Relaxed structures from a DFT study of the Ir vacancy on fcc Ir(210)

They can include metastable forms and reference structures, such as a clean host or a free molecule. Learned potentials proposed many of the starting structures, and made any amorphous part.

The clean face (Ir11), relaxed in r2SCAN with the first 4 atoms held:
11
Lattice="3.845 0 0 1.9225 4.2988 0 0 0 24" pbc="T T F"
Ir 0 0 6.5
Ir 3.845 2.579 7.36
Ir 1.922 0.86 8.22
Ir 1.922 3.439 9.079
Ir 3.845 1.705 9.919
Ir 1.922 0.007 10.786
Ir 1.923 2.615 11.61
Ir 3.845 0.901 12.484
Ir 3.845 3.431 13.404
Ir 1.923 1.727 14.165
Ir 3.845 0.002 14.902

A slab (Ir88), relaxed in r2SCAN with the first 32 atoms held:
88
Lattice="7.69 -8.5976 0 7.69 8.5976 0 0 0 24" pbc="T T F"
Ir 5.767 -4.299 6.5
Ir 9.613 -4.299 6.5
Ir 0 0 6.5
Ir 3.845 0 6.5
Ir 7.69 0 6.5
Ir 11.535 0 6.5
Ir 5.767 4.299 6.5
Ir 9.613 4.299 6.5
Ir 7.69 -6.018 7.36
Ir 1.923 -1.72 7.36
Ir 5.767 -1.719 7.36
Ir 9.613 -1.72 7.36
Ir 13.457 -1.719 7.36
Ir 3.845 2.579 7.36
Ir 7.69 2.579 7.36
Ir 11.535 2.579 7.36
Ir 3.845 -3.439 8.22
Ir 7.69 -3.439 8.22
Ir 11.535 -3.439 8.22
Ir 1.923 0.86 8.22
Ir 5.767 0.86 8.22
Ir 9.613 0.86 8.22
Ir 13.457 0.86 8.22
Ir 7.69 5.159 8.22
Ir 5.767 -5.159 9.079
Ir 9.612 -5.159 9.079
Ir 3.845 -0.86 9.079
Ir 7.69 -0.86 9.079
Ir 11.535 -0.86 9.079
Ir 5.767 3.439 9.079
Ir 9.613 3.439 9.079
Ir 7.69 7.738 9.079
Ir 7.69 -6.892 9.919
Ir 5.768 -2.593 9.919
Ir 9.613 -2.593 9.919
Ir 3.845 1.705 9.919
Ir 7.69 1.705 9.919
Ir 11.535 1.705 9.919
Ir 5.767 6.004 9.919
Ir 9.613 6.004 9.919
Ir 3.845 -4.292 10.786
Ir 7.69 -4.292 10.786
Ir 11.535 -4.292 10.786
Ir 1.923 0.007 10.786
Ir 5.767 0.007 10.786
Ir 9.613 0.007 10.786
Ir 13.457 0.007 10.786
Ir 7.69 4.306 10.786
Ir 5.767 -5.983 11.61
Ir 9.612 -5.983 11.61
Ir 3.845 -1.684 11.61
Ir 7.69 -1.684 11.61
Ir 11.535 -1.684 11.61
Ir 5.767 2.614 11.61
Ir 9.613 2.615 11.61
Ir 7.69 6.913 11.61
Ir 7.69 -7.697 12.485
Ir 5.767 -3.398 12.485
Ir 9.613 -3.398 12.485
Ir 3.845 0.901 12.485
Ir 7.69 0.901 12.485
Ir 11.535 0.901 12.485
Ir 5.767 5.2 12.485
Ir 9.613 5.2 12.485
Ir 7.69 -5.167 13.403
Ir 1.923 -0.868 13.403
Ir 5.767 -0.868 13.403
Ir 9.613 -0.868 13.403
Ir 13.457 -0.868 13.403
Ir 3.845 3.431 13.403
Ir 7.69 3.431 13.403
Ir 11.535 3.431 13.403
Ir 3.845 -2.573 14.165
Ir 7.69 -2.573 14.165
Ir 11.535 -2.573 14.165
Ir 1.922 1.726 14.165
Ir 5.767 1.726 14.165
Ir 9.612 1.726 14.165
Ir 13.457 1.726 14.165
Ir 7.69 6.025 14.165
Ir 7.69 -8.594 14.903
Ir 5.768 -4.296 14.903
Ir 9.613 -4.296 14.903
Ir 3.845 0.003 14.903
Ir 7.69 0.003 14.903
Ir 11.535 0.003 14.903
Ir 5.768 4.302 14.903
Ir 9.612 4.302 14.903

A slab (Ir87), relaxed in r2SCAN with the first 32 atoms held:
87
Lattice="7.69 -8.5976 0 7.69 8.5976 0 0 0 24" pbc="T T F"
Ir 5.767 -4.299 6.5
Ir 9.613 -4.299 6.5
Ir 0 0 6.5
Ir 3.845 0 6.5
Ir 7.69 0 6.5
Ir 11.535 0 6.5
Ir 5.767 4.299 6.5
Ir 9.613 4.299 6.5
Ir 7.69 -6.018 7.36
Ir 1.923 -1.72 7.36
Ir 5.767 -1.719 7.36
Ir 9.613 -1.72 7.36
Ir 13.457 -1.719 7.36
Ir 3.845 2.579 7.36
Ir 7.69 2.579 7.36
Ir 11.535 2.579 7.36
Ir 3.845 -3.439 8.22
Ir 7.69 -3.439 8.22
Ir 11.535 -3.439 8.22
Ir 1.923 0.86 8.22
Ir 5.767 0.86 8.22
Ir 9.613 0.86 8.22
Ir 13.457 0.86 8.22
Ir 7.69 5.159 8.22
Ir 5.767 -5.159 9.079
Ir 9.612 -5.159 9.079
Ir 3.845 -0.86 9.079
Ir 7.69 -0.86 9.079
Ir 11.535 -0.86 9.079
Ir 5.767 3.439 9.079
Ir 9.613 3.439 9.079
Ir 7.69 7.738 9.079
Ir 7.69 -6.89 9.911
Ir 5.759 -2.592 9.93
Ir 9.621 -2.592 9.93
Ir 3.841 1.704 9.918
Ir 7.69 1.703 9.914
Ir 11.539 1.704 9.918
Ir 5.769 6.005 9.921
Ir 9.611 6.005 9.921
Ir 3.843 -4.292 10.779
Ir 7.69 -4.295 10.785
Ir 11.537 -4.292 10.779
Ir 1.918 0.008 10.795
Ir 5.77 0.007 10.785
Ir 9.61 0.008 10.785
Ir 13.462 0.008 10.796
Ir 7.69 4.308 10.787
Ir 5.773 -5.988 11.606
Ir 9.607 -5.988 11.606
Ir 3.845 -1.688 11.61
Ir 7.69 -1.69 11.61
Ir 11.534 -1.688 11.61
Ir 5.769 2.612 11.604
Ir 9.611 2.612 11.603
Ir 7.69 6.937 11.623
Ir 7.69 -7.715 12.538
Ir 5.77 -3.405 12.489
Ir 9.61 -3.405 12.489
Ir 3.851 0.895 12.471
Ir 7.69 0.91 12.485
Ir 11.529 0.895 12.471
Ir 5.752 5.196 12.483
Ir 9.628 5.196 12.483
Ir 7.69 -5.203 13.43
Ir 5.779 -0.875 13.396
Ir 9.601 -0.875 13.396
Ir 1.872 -0.845 13.406
Ir 13.508 -0.845 13.406
Ir 3.854 3.435 13.397
Ir 7.69 3.425 13.409
Ir 11.525 3.435 13.397
Ir 1.97 1.736 14.129
Ir 13.41 1.736 14.129
Ir 7.69 5.985 14.099
Ir 3.836 -2.559 14.176
Ir 7.69 -2.586 14.16
Ir 11.544 -2.559 14.176
Ir 5.763 1.715 14.161
Ir 9.616 1.715 14.161
Ir 5.747 -4.301 14.902
Ir 9.633 -4.301 14.902
Ir 3.829 -0.01 14.872
Ir 7.69 -0.003 14.903
Ir 11.55 -0.01 14.872
Ir 5.768 4.303 14.898
Ir 9.612 4.303 14.898

A slab (Ir87), relaxed in r2SCAN with the first 32 atoms held:
87
Lattice="7.69 -8.5976 0 7.69 8.5976 0 0 0 24" pbc="T T F"
Ir 5.767 -4.299 6.5
Ir 9.613 -4.299 6.5
Ir 0 0 6.5
Ir 3.845 0 6.5
Ir 7.69 0 6.5
Ir 11.535 0 6.5
Ir 5.767 4.299 6.5
Ir 9.613 4.299 6.5
Ir 7.69 -6.018 7.36
Ir 1.923 -1.72 7.36
Ir 5.767 -1.719 7.36
Ir 9.613 -1.72 7.36
Ir 13.457 -1.719 7.36
Ir 3.845 2.579 7.36
Ir 7.69 2.579 7.36
Ir 11.535 2.579 7.36
Ir 3.845 -3.439 8.22
Ir 7.69 -3.439 8.22
Ir 11.535 -3.439 8.22
Ir 1.923 0.86 8.22
Ir 5.767 0.86 8.22
Ir 9.613 0.86 8.22
Ir 13.457 0.86 8.22
Ir 7.69 5.159 8.22
Ir 5.767 -5.159 9.079
Ir 9.612 -5.159 9.079
Ir 3.845 -0.86 9.079
Ir 7.69 -0.86 9.079
Ir 11.535 -0.86 9.079
Ir 5.767 3.439 9.079
Ir 9.613 3.439 9.079
Ir 7.69 7.738 9.079
Ir 7.696 -6.894 9.921
Ir 5.775 -2.599 9.913
Ir 9.621 -2.6 9.915
Ir 3.845 1.71 9.934
Ir 7.684 1.704 9.921
Ir 11.535 1.71 9.929
Ir 5.759 5.997 9.915
Ir 9.604 5.999 9.913
Ir 3.845 -4.284 10.789
Ir 7.703 -4.294 10.789
Ir 11.535 -4.289 10.798
Ir 1.921 -0.001 10.789
Ir 5.769 -0.001 10.79
Ir 9.612 0.003 10.78
Ir 13.458 0.003 10.781
Ir 7.677 4.304 10.789
Ir 5.769 -5.988 11.603
Ir 9.625 -5.991 11.601
Ir 3.845 -1.7 11.599
Ir 7.712 -1.704 11.612
Ir 11.535 -1.695 11.6
Ir 5.755 2.607 11.601
Ir 9.611 2.609 11.603
Ir 7.668 6.894 11.612
Ir 7.693 -7.692 12.478
Ir 5.779 -3.423 12.474
Ir 9.641 -3.434 12.516
Ir 3.845 0.907 12.493
Ir 7.688 0.905 12.479
Ir 11.535 0.898 12.475
Ir 5.738 5.162 12.519
Ir 9.601 5.175 12.474
Ir 7.763 -5.139 13.427
Ir 1.927 -0.918 13.391
Ir 5.763 -0.918 13.39
Ir 9.564 -0.84 13.412
Ir 13.506 -0.84 13.411
Ir 11.535 3.414 13.396
Ir 7.619 3.459 13.424
Ir 3.845 -2.604 14.148
Ir 11.535 -2.428 14.12
Ir 1.969 1.711 14.144
Ir 5.721 1.712 14.144
Ir 7.67 -2.573 14.162
Ir 9.592 1.743 14.16
Ir 13.479 1.743 14.16
Ir 7.712 6.026 14.162
Ir 10.226 -4.578 14.683
Ir 5.143 4.014 14.682
Ir 5.781 -4.314 14.887
Ir 0.065 0.016 14.885
Ir 3.845 -0.004 14.879
Ir 7.624 0.017 14.886
Ir 11.535 0.006 14.88
Ir 9.6 4.284 14.886

A slab (Ir87), relaxed in r2SCAN with the first 32 atoms held:
87
Lattice="7.69 -8.5976 0 7.69 8.5976 0 0 0 24" pbc="T T F"
Ir 5.767 -4.299 6.5
Ir 9.613 -4.299 6.5
Ir 0 0 6.5
Ir 3.845 0 6.5
Ir 7.69 0 6.5
Ir 11.535 0 6.5
Ir 5.767 4.299 6.5
Ir 9.613 4.299 6.5
Ir 7.69 -6.018 7.36
Ir 1.923 -1.72 7.36
Ir 5.767 -1.719 7.36
Ir 9.613 -1.72 7.36
Ir 13.457 -1.719 7.36
Ir 3.845 2.579 7.36
Ir 7.69 2.579 7.36
Ir 11.535 2.579 7.36
Ir 3.845 -3.439 8.22
Ir 7.69 -3.439 8.22
Ir 11.535 -3.439 8.22
Ir 1.923 0.86 8.22
Ir 5.767 0.86 8.22
Ir 9.613 0.86 8.22
Ir 13.457 0.86 8.22
Ir 7.69 5.159 8.22
Ir 5.767 -5.159 9.079
Ir 9.612 -5.159 9.079
Ir 3.845 -0.86 9.079
Ir 7.69 -0.86 9.079
Ir 11.535 -0.86 9.079
Ir 5.767 3.439 9.079
Ir 9.613 3.439 9.079
Ir 7.69 7.738 9.079
Ir 7.689 -6.889 9.915
Ir 5.759 -2.59 9.912
Ir 9.618 -2.594 9.919
Ir 3.832 1.7 9.931
Ir 7.698 1.709 9.924
Ir 11.541 1.698 9.923
Ir 5.764 6.002 9.922
Ir 9.618 6.002 9.919
Ir 3.845 -4.292 10.782
Ir 7.688 -4.292 10.789
Ir 11.538 -4.292 10.778
Ir 1.91 0.014 10.793
Ir 5.785 0 10.769
Ir 9.605 0.003 10.771
Ir 13.465 0.013 10.801
Ir 7.684 4.31 10.789
Ir 5.766 -5.974 11.627
Ir 9.611 -5.997 11.618
Ir 3.858 -1.694 11.606
Ir 7.688 -1.695 11.604
Ir 11.528 -1.695 11.615
Ir 5.765 2.603 11.604
Ir 9.613 2.603 11.6
Ir 7.689 6.921 11.614
Ir 7.705 -7.727 12.507
Ir 5.76 -3.412 12.521
Ir 9.612 -3.406 12.473
Ir 3.859 0.888 12.466
Ir 7.69 0.9 12.482
Ir 11.526 0.896 12.481
Ir 5.739 5.194 12.495
Ir 9.629 5.176 12.47
Ir 7.6 -5.07 13.354
Ir 1.863 -0.861 13.382
Ir 5.759 -0.899 13.426
Ir 9.634 -0.859 13.404
Ir 13.51 -0.85 13.403
Ir 3.848 3.417 13.399
Ir 7.683 3.414 13.409
Ir 11.575 3.439 13.388
Ir 3.788 -2.559 14.138
Ir 7.73 -2.518 14.131
Ir 7.691 5.973 14.092
Ir 11.52 -2.593 14.186
Ir 5.762 1.708 14.153
Ir 9.635 1.73 14.167
Ir 13.481 1.684 14.183
Ir 1.977 1.686 14.266
Ir 9.558 -4.341 14.899
Ir 3.798 -0.017 14.861
Ir 7.707 0.007 14.898
Ir 11.581 -0.023 14.877
Ir 5.767 4.293 14.905
Ir 9.633 4.29 14.872
Ir 7.747 -6.199 15.578

The clean face (Ir15), relaxed in r2SCAN with the first 8 atoms held:
15
Lattice="3.845 0 0 1.9225 4.2988 0 0 0 27" pbc="T T F"
Ir 1.923 2.579 6.5
Ir 3.845 0.86 7.36
Ir 3.845 3.439 8.22
Ir 1.922 1.72 9.079
Ir 0 0 9.939
Ir 3.845 2.579 10.799
Ir 1.922 0.86 11.659
Ir 1.922 3.439 12.518
Ir 3.845 1.728 13.376
Ir 1.922 0.007 14.253
Ir 1.922 2.607 15.072
Ir 3.845 0.891 15.938
Ir 3.845 3.405 16.881
Ir 1.922 1.705 17.628
Ir 1.922 4.291 18.367

A slab (Ir180), relaxed in r2SCAN with the first 96 atoms held:
180
Lattice="11.5349 -8.5976 0 11.5349 8.5976 0 0 0 27" pbc="T T F"
Ir 9.612 -6.018 6.5
Ir 13.457 -6.018 6.5
Ir 3.845 -1.719 6.5
Ir 7.69 -1.72 6.5
Ir 11.535 -1.72 6.5
Ir 15.38 -1.719 6.5
Ir 19.225 -1.719 6.5
Ir 5.768 2.579 6.5
Ir 9.612 2.579 6.5
Ir 13.457 2.579 6.5
Ir 17.302 2.579 6.5
Ir 11.535 6.878 6.5
Ir 11.535 -7.738 7.36
Ir 5.768 -3.439 7.36
Ir 9.612 -3.439 7.36
Ir 13.457 -3.439 7.36
Ir 17.302 -3.439 7.36
Ir 3.845 0.86 7.36
Ir 7.69 0.86 7.36
Ir 11.535 0.86 7.36
Ir 15.38 0.86 7.36
Ir 19.225 0.86 7.36
Ir 9.612 5.159 7.36
Ir 13.457 5.159 7.36
Ir 7.69 -5.158 8.22
Ir 11.535 -5.159 8.22
Ir 15.38 -5.158 8.22
Ir 1.923 -0.86 8.22
Ir 5.768 -0.86 8.22
Ir 9.612 -0.86 8.22
Ir 13.457 -0.86 8.22
Ir 17.302 -0.86 8.22
Ir 21.147 -0.86 8.22
Ir 7.69 3.439 8.22
Ir 11.535 3.439 8.22
Ir 15.38 3.439 8.22
Ir 9.612 -6.878 9.079
Ir 13.457 -6.878 9.079
Ir 3.845 -2.579 9.079
Ir 7.69 -2.579 9.079
Ir 11.535 -2.579 9.079
Ir 15.38 -2.579 9.079
Ir 19.225 -2.579 9.079
Ir 5.768 1.72 9.079
Ir 9.612 1.72 9.079
Ir 13.457 1.719 9.079
Ir 17.302 1.719 9.079
Ir 11.535 6.018 9.079
Ir 5.768 -4.299 9.939
Ir 9.612 -4.299 9.939
Ir 13.457 -4.299 9.939
Ir 0 0 9.939
Ir 3.845 0 9.939
Ir 7.69 0 9.939
Ir 11.535 0 9.939
Ir 15.38 0 9.939
Ir 19.225 0 9.939
Ir 5.768 4.299 9.939
Ir 9.612 4.299 9.939
Ir 13.457 4.299 9.939
Ir 11.535 -6.018 10.799
Ir 5.768 -1.72 10.799
Ir 9.613 -1.72 10.799
Ir 13.457 -1.72 10.799
Ir 17.302 -1.72 10.799
Ir 3.845 2.579 10.799
Ir 7.69 2.579 10.799
Ir 11.535 2.579 10.799
Ir 15.38 2.579 10.799
Ir 19.225 2.579 10.799
Ir 9.612 6.878 10.799
Ir 13.457 6.878 10.799
Ir 7.69 -3.439 11.659
Ir 11.535 -3.439 11.659
Ir 15.38 -3.439 11.659
Ir 1.923 0.86 11.659
Ir 5.768 0.86 11.659
Ir 9.612 0.86 11.659
Ir 13.457 0.86 11.659
Ir 17.302 0.86 11.659
Ir 21.147 0.86 11.659
Ir 7.69 5.159 11.659
Ir 11.535 5.159 11.659
Ir 15.38 5.159 11.659
Ir 9.613 -5.159 12.518
Ir 13.457 -5.158 12.518
Ir 3.845 -0.86 12.518
Ir 7.69 -0.86 12.518
Ir 11.535 -0.86 12.518
Ir 15.38 -0.86 12.518
Ir 19.225 -0.86 12.518
Ir 5.768 3.439 12.518
Ir 9.612 3.439 12.518
Ir 13.457 3.439 12.518
Ir 17.302 3.439 12.518
Ir 11.535 7.738 12.518
Ir 11.535 -6.87 13.376
Ir 5.768 -2.571 13.376
Ir 9.612 -2.571 13.376
Ir 13.457 -2.571 13.376
Ir 17.302 -2.571 13.376
Ir 3.845 1.728 13.376
Ir 7.69 1.728 13.376
Ir 11.535 1.728 13.376
Ir 15.38 1.728 13.376
Ir 19.225 1.728 13.376
Ir 9.612 6.026 13.376
Ir 13.457 6.026 13.376
Ir 7.69 -4.294 14.254
Ir 11.535 -4.294 14.254
Ir 15.38 -4.294 14.254
Ir 1.923 0.005 14.254
Ir 5.768 0.005 14.254
Ir 9.612 0.005 14.254
Ir 13.457 0.004 14.254
Ir 17.302 0.004 14.254
Ir 21.147 0.004 14.254
Ir 7.69 4.303 14.254
Ir 11.535 4.303 14.254
Ir 15.38 4.303 14.254
Ir 9.612 -5.993 15.072
Ir 13.457 -5.993 15.072
Ir 3.845 -1.694 15.072
Ir 7.69 -1.694 15.072
Ir 11.535 -1.694 15.072
Ir 15.38 -1.694 15.072
Ir 19.225 -1.694 15.072
Ir 5.768 2.605 15.072
Ir 9.612 2.605 15.072
Ir 13.457 2.605 15.072
Ir 17.302 2.605 15.072
Ir 11.535 6.904 15.072
Ir 11.535 -7.707 15.937
Ir 5.768 -3.408 15.937
Ir 9.612 -3.408 15.937
Ir 13.457 -3.408 15.937
Ir 17.302 -3.408 15.937
Ir 3.845 0.891 15.937
Ir 7.69 0.891 15.937
Ir 11.535 0.891 15.937
Ir 15.38 0.891 15.937
Ir 19.225 0.891 15.937
Ir 9.613 5.19 15.937
Ir 13.457 5.19 15.937
Ir 7.69 -5.195 16.88
Ir 11.535 -5.195 16.88
Ir 15.38 -5.195 16.88
Ir 1.923 -0.896 16.88
Ir 5.768 -0.896 16.88
Ir 9.612 -0.896 16.88
Ir 13.457 -0.896 16.88
Ir 17.302 -0.896 16.88
Ir 21.147 -0.896 16.88
Ir 7.69 3.403 16.88
Ir 11.535 3.403 16.88
Ir 15.38 3.403 16.88
Ir 9.612 -6.896 17.629
Ir 13.457 -6.896 17.629
Ir 3.845 -2.597 17.629
Ir 7.69 -2.597 17.629
Ir 11.535 -2.597 17.629
Ir 15.38 -2.597 17.629
Ir 19.225 -2.597 17.629
Ir 5.768 1.702 17.629
Ir 9.612 1.702 17.629
Ir 13.457 1.702 17.629
Ir 17.302 1.702 17.629
Ir 11.535 6.001 17.629
Ir 9.612 -4.308 18.367
Ir 13.457 -4.308 18.367
Ir 3.845 -0.009 18.367
Ir 7.69 -0.009 18.367
Ir 11.535 -0.009 18.367
Ir 15.38 -0.009 18.367
Ir 19.225 -0.009 18.367
Ir 5.768 4.289 18.367
Ir 9.612 4.289 18.367
Ir 13.457 4.289 18.367
Ir 17.302 4.289 18.367
Ir 11.535 8.588 18.367
